Relaxed structures from a DFT study of the aqueous equilibrium [FeCl3(H2O)3] ⇌ [FeCl3(OH)]⁻ + 2 H2O + H⁺

They can include metastable forms and fragments. Learned potentials proposed many of the starting structures.

A dissolved species (3 Cl, 1 Fe, 6 H and 3 O atoms, sextet), relaxed in B3LYP-D4 in a continuum of water:
13
pbc="F F F"
Fe -0.311 0.263 0.751
Cl -0.948 2.458 0.931
Cl 1.063 0.07 2.576
Cl -2.199 -0.784 1.528
O -1.164 0.084 -1.274
O 0.558 -1.632 0.025
O 1.343 0.946 -0.536
H -2.126 0.213 -1.321
H -0.781 0.719 -1.902
H 0.739 -2.29 0.716
H -0.004 -2.082 -0.628
H 2.043 0.278 -0.628
H 1.787 1.756 -0.237

A dissolved species (3 Cl, 1 Fe, 4 H and 2 O atoms, sextet), relaxed in B3LYP-D4 in a continuum of water:
10
pbc="F F F"
Fe 0.081 -0.034 0.055
Cl 2.078 0.008 -0.963
Cl -1.702 0.689 -1.095
Cl -0.235 -0.754 2.153
O 0.499 1.93 0.847
O -0.16 -2.066 -0.627
H 0.722 2.607 0.184
H -0.204 2.322 1.393
H -0.096 -2.196 -1.589
H -0.984 -2.508 -0.358

A dissolved species (3 Cl, 1 Fe, 2 H and 1 O atoms, sextet), relaxed in B3LYP-D4 in a continuum of water:
7
pbc="F F F"
Fe 0.219 0.704 0.014
Cl 2.113 0.535 1.124
Cl -1.276 1.891 1.106
Cl 0.518 1.405 -2.049
O -0.586 -1.141 -0.162
H -0.889 -1.588 0.65
H -0.099 -1.805 -0.683

A dissolved species (3 Cl, 1 Fe, 6 H and 3 O atoms, sextet), relaxed in B3LYP-D4 in a continuum of water:
13
pbc="F F F"
Fe -0.264 0.262 0.829
Cl -1.002 2.428 0.982
Cl 1.012 0.097 2.726
Cl -2.146 -0.867 1.511
O -1.056 0.039 -1.229
O 0.705 -1.595 0.144
O 1.432 1.022 -0.338
H -2.026 0.025 -1.274
H -0.775 0.733 -1.849
H 0.876 -2.242 0.849
H 0.182 -2.065 -0.526
H 1.257 1.806 -0.883
H 1.807 0.357 -0.941

A dissolved species (3 Cl, 1 Fe, 6 H and 3 O atoms, sextet), relaxed in B3LYP-D4 in a continuum of water:
13
pbc="F F F"
Fe 0.384 0.849 -0.235
Cl 2.662 0.627 -0.466
Cl -0.121 2.001 -2.147
Cl 0.307 2.541 1.316
O 0.235 -1.097 -1.264
O 0.334 -0.533 1.504
O -1.759 0.455 -0.005
H -0.448 -1.697 -0.919
H -2.244 0.249 -0.821
H 0.824 -1.363 1.379
H 1.061 -1.608 -1.258
H 0.694 -0.137 2.316
H -1.929 -0.287 0.6

A dissolved species (3 Cl, 1 Fe, 2 H and 1 O atoms, sextet), relaxed in B3LYP-D4 in a continuum of water:
7
pbc="F F F"
Fe -0.117 0.526 0.499
Cl -1.316 -0.56 1.994
Cl 1.801 1.217 1.327
Cl -1.257 2.148 -0.455
O 0.357 -0.749 -0.994
H -0.354 -1.045 -1.592
H 0.888 -1.538 -0.778

A dissolved species (3 Cl, 1 Fe, 4 H and 2 O atoms, sextet), relaxed in B3LYP-D4 in a continuum of water:
10
pbc="F F F"
Fe 0.039 0.009 0.021
Cl -1.517 1.613 -0.156
Cl 2.009 0.419 1.008
Cl -0.435 -2.012 -0.824
O 0.941 0.541 -1.87
O -0.757 -0.504 1.962
H 1.332 1.431 -1.912
H 0.359 0.476 -2.647
H -0.279 -1.204 2.44
H -1.693 -0.769 1.979

A dissolved species with 12 outer waters (3 Cl, 1 Fe, 30 H and 15 O atoms, sextet), relaxed in B3LYP-D4 in a continuum of water:
49
pbc="F F F"
Fe 0.204 -1.217 2.589
Cl -0.761 0.671 3.643
Cl 1.396 -1.88 4.468
Cl -1.603 -2.706 2.843
O -0.732 -0.712 0.739
O 1.254 -2.718 1.45
O 1.77 -0.017 1.883
H -1.71 -0.616 0.818
H -0.447 0.125 0.29
H 2.181 -2.498 1.268
H 0.869 -3.028 0.581
H 1.724 0.965 2.045
H 2.066 -0.128 0.94
O -2.216 2.414 1.396
H -2.599 3.254 1.691
H -1.761 2.036 2.179
O 2.662 -0.161 -0.654
H 3.555 -0.525 -0.744
H 2.093 -0.655 -1.313
O 0.229 -3.585 -0.852
H 0.488 -4.486 -1.098
H -0.759 -3.61 -0.7
O 3.057 4.189 -2.595
H 4.022 4.293 -2.591
H 2.853 3.861 -3.486
O -3.407 -0.013 0.831
H -3.951 -0.319 1.572
H -3.184 0.925 1.027
O 2.115 2.534 -0.601
H 2.46 1.619 -0.729
H 2.481 3.094 -1.324
O -2.376 -3.501 -0.283
H -2.288 -3.201 0.642
H -2.72 -2.715 -0.781
O -3.315 -1.298 -1.625
H -2.569 -0.831 -2.066
H -3.473 -0.772 -0.811
O 1.803 2.668 2.104
H 1.932 2.792 1.133
H 0.915 3.009 2.288
O -0.445 1.632 -0.578
H 0.434 2.083 -0.599
H -1.026 2.129 0.036
O 1.104 -1.464 -2.391
H 0.768 -2.248 -1.898
H 0.306 -0.914 -2.567
O -1.155 0.117 -2.69
H -0.951 0.779 -1.981
H -1.293 0.627 -3.502

A dissolved species (3 Cl, 1 Fe, 1 H and 1 O atoms, charge -1, sextet), relaxed in B3LYP-D4 in a continuum of water:
6
pbc="F F F"
Fe 0.19 -0.103 -0.267
Cl -1.466 -0.821 -1.614
Cl 1.124 -1.891 0.732
Cl 1.734 0.997 -1.473
O -0.465 1.076 0.992
H -1.116 0.742 1.63

A dissolved species (3 Cl, 1 Fe, 3 H and 2 O atoms, charge -1, sextet), relaxed in B3LYP-D4 in a continuum of water:
9
pbc="F F F"
Fe 0.6 0.074 0.254
Cl -0.391 1.091 2.055
Cl 0.779 -2.212 0.282
Cl 2.804 0.593 0.744
O 0.525 0.936 -1.401
O -1.652 -0.413 -0.332
H 1.349 1.378 -1.659
H -2.237 -0.07 0.364
H -1.776 -1.377 -0.306

A dissolved species (3 Cl, 1 Fe, 3 H and 2 O atoms, charge -1, sextet), relaxed in B3LYP-D4 in a continuum of water:
9
pbc="F F F"
Fe 0.167 0.245 -0.431
Cl -1.322 1.794 0.392
Cl 1.952 -0.155 0.958
Cl -0.384 -1.414 -1.914
O 0.994 1.354 -1.705
O -1.032 -1.163 1.045
H -0.972 -0.84 1.958
H 1.241 2.232 -1.374
H -0.645 -2.054 1.071

A dissolved species (3 Cl, 1 Fe, 3 H and 2 O atoms, charge -1, sextet), relaxed in B3LYP-D4 in a continuum of water:
9
pbc="F F F"
Fe -0.182 0.233 -0.645
Cl 0.469 1.228 -2.64
Cl -0.268 -1.94 -1.38
Cl -2.199 1.259 -0.378
O 1.269 0.849 0.37
O -0.587 -0.775 1.456
H 0.208 -0.569 1.975
H 1.858 1.455 -0.106
H -0.568 -1.74 1.348

A dissolved species with 12 outer waters (3 Cl, 1 Fe, 25 H and 13 O atoms, charge -1, sextet), relaxed in B3LYP-D4 in a continuum of water:
42
pbc="F F F"
Fe -0.493 1.746 -2.419
Cl -2.102 2.009 -3.944
Cl 0.83 0.005 -3.06
Cl 0.791 3.594 -2.285
O -1.198 1.448 -0.758
H -2.035 0.93 -0.582
O 1.778 3.237 0.925
H 1.322 2.381 1.117
H 1.455 3.473 0.037
O -0.169 -2.707 -1.358
H 0.016 -1.896 -1.864
H 0.519 -2.724 -0.639
O -2.287 -2.377 0.32
H -1.585 -2.539 -0.361
H -2.817 -3.187 0.361
O -0.459 -1.54 2.329
H -1.172 -1.827 1.72
H -0.159 -0.671 1.972
O 1.581 -2.675 0.725
H 0.93 -2.35 1.389
H 2.097 -1.878 0.479
O 4.134 1.973 0.197
H 4.735 1.923 0.956
H 3.362 2.505 0.512
O -2.712 1.276 2.543
H -2.249 2.058 2.156
H -1.999 0.686 2.836
O 0.587 0.745 1.165
H -0.075 0.949 0.456
H 1.325 0.305 0.685
O -1.553 3.387 1.15
H -0.664 3.643 1.443
H -1.391 2.787 0.382
O 2.729 -0.322 -0.296
H 2.364 -0.204 -1.19
H 3.318 0.46 -0.143
O -3.375 0.135 0.07
H -3.248 0.498 0.979
H -3.064 -0.799 0.135
O 0.033 -4.967 -2.957
H 0.916 -5.329 -2.794
H -0.015 -4.164 -2.388

A dissolved species with 12 outer waters (3 Cl, 1 Fe, 25 H and 13 O atoms, charge -1, sextet), relaxed in B3LYP-D4 in a continuum of water:
42
pbc="F F F"
Fe -1.617 -1.28 -0.926
Cl -3.823 -1.678 -1.026
Cl -0.755 -2.686 0.628
Cl -0.67 -1.767 -2.914
O -1.32 0.476 -0.462
H -1.942 0.85 0.224
O 1.12 0.929 0.805
H 0.242 0.772 0.381
H 1.599 0.08 0.661
O 2.468 -0.628 -2.391
H 1.609 -0.941 -2.722
H 2.323 0.335 -2.204
O -1.906 1.018 -4.456
H -1.545 0.122 -4.35
H -1.444 1.539 -3.755
O -0.672 2.289 -2.354
H -1.061 3.145 -2.119
H -0.955 1.662 -1.634
O 4.098 -1.605 2.276
H 4.561 -2.456 2.269
H 3.524 -1.616 1.472
O 2.017 1.986 -1.654
H 1.823 1.739 -0.722
H 1.124 2.192 -2.011
O -2.966 1.288 1.511
H -2.606 0.632 2.164
H -2.743 2.158 1.877
O 2.388 -1.26 4.39
H 1.941 -2.106 4.546
H 3.012 -1.437 3.642
O 2.345 -1.489 0.191
H 2.445 -1.26 -0.771
H 1.553 -2.051 0.247
O -1.837 -0.599 3.126
H -1.63 -1.311 2.497
H -0.955 -0.177 3.312
O 0.553 0.626 3.506
H 1.208 -0.04 3.823
H 0.789 0.785 2.561
O -4.433 0.792 -3.296
H -4.316 0.105 -2.62
H -3.547 0.865 -3.723

A dissolved species with 12 outer waters (3 Cl, 1 Fe, 27 H and 14 O atoms, charge -1, sextet), relaxed in B3LYP-D4 in a continuum of water:
45
pbc="F F F"
Fe 0.491 -1.294 1.462
Cl 0.805 -1.18 3.712
Cl 0.088 -3.41 0.574
Cl 2.83 -1.47 0.915
O 0.28 0.344 0.574
O -1.643 -1.205 1.693
H 1.063 0.867 0.287
H -1.964 -0.458 2.268
H -2.035 -2.032 2.069
O -1.405 2.371 1.146
H -0.795 1.605 0.965
H -2.054 2.329 0.403
O 2.19 2.204 -0.3
H 2.915 2.052 0.348
H 1.676 2.981 0.025
O 1.442 1.055 -2.714
H 1.752 1.508 -1.897
H 0.515 0.798 -2.504
O -2.539 -3.576 2.696
H -1.923 -4.147 2.206
H -3.419 -3.85 2.395
O 0.854 -3.081 -3.577
H 1.516 -2.483 -3.14
H 0.862 -2.825 -4.511
O 2.614 -1.397 -2.359
H 2.22 -0.498 -2.503
H 2.653 -1.492 -1.388
O 0.542 4.228 0.612
H -0.235 3.642 0.799
H 0.253 4.81 -0.106
O 4.032 1.423 1.613
H 3.763 0.488 1.499
H 4.971 1.441 1.369
O -3.034 2.008 -1.07
H -2.415 1.307 -1.402
H -3.851 1.537 -0.846
O -1.43 -2.446 -2.191
H -0.651 -2.686 -2.754
H -1.177 -2.769 -1.307
O -1.076 0.255 -1.772
H -0.629 0.237 -0.887
H -1.255 -0.697 -1.974
O -2.552 0.901 3.125
H -2.068 1.037 3.954
H -2.175 1.565 2.492

A dissolved species with 12 outer waters (3 Cl, 1 Fe, 27 H and 14 O atoms, charge -1, sextet), relaxed in B3LYP-D4 in a continuum of water:
45
pbc="F F F"
Fe 0.445 -1.899 0.477
Cl -0.542 -1.45 2.542
Cl 1.178 -4.043 0.121
Cl 2.563 -1.046 1.112
O 0.259 -0.678 -0.932
O -1.516 -2.581 -0.162
H 1.032 -0.106 -1.146
H -2.237 -1.927 0.048
H -1.773 -3.427 0.281
O 1.465 3.62 -1.367
H 1.754 2.708 -1.617
H 1.064 3.985 -2.17
O -3.407 -0.713 0.378
H -2.862 0.068 0.098
H -3.475 -0.637 1.342
O -1.724 1.139 -0.636
H -0.986 0.48 -0.726
H -1.318 1.907 -0.16
O 1.527 0.225 -4.426
H 0.669 -0.205 -4.165
H 1.278 0.953 -5.015
O -1.922 -5.01 1.042
H -0.97 -5.206 1.088
H -2.201 -4.941 1.969
O 2.316 1.387 4.865
H 1.803 1.868 5.532
H 1.829 1.528 4.02
O 0.979 1.452 2.418
H 0.278 0.803 2.616
H 1.619 0.914 1.909
O 2.206 1.037 -1.926
H 3.132 0.817 -1.744
H 2.047 0.782 -2.873
O -0.736 -0.949 -3.462
H -1.41 -0.232 -3.477
H -0.418 -0.95 -2.524
O -2.55 1.19 -3.227
H -2.272 1.301 -2.282
H -2.217 1.978 -3.682
O -0.386 3.158 0.64
H 0.267 3.374 -0.068
H 0.121 2.615 1.284
O 1.838 -1.389 4.905
H 1.231 -1.477 4.15
H 2.023 -0.424 4.948
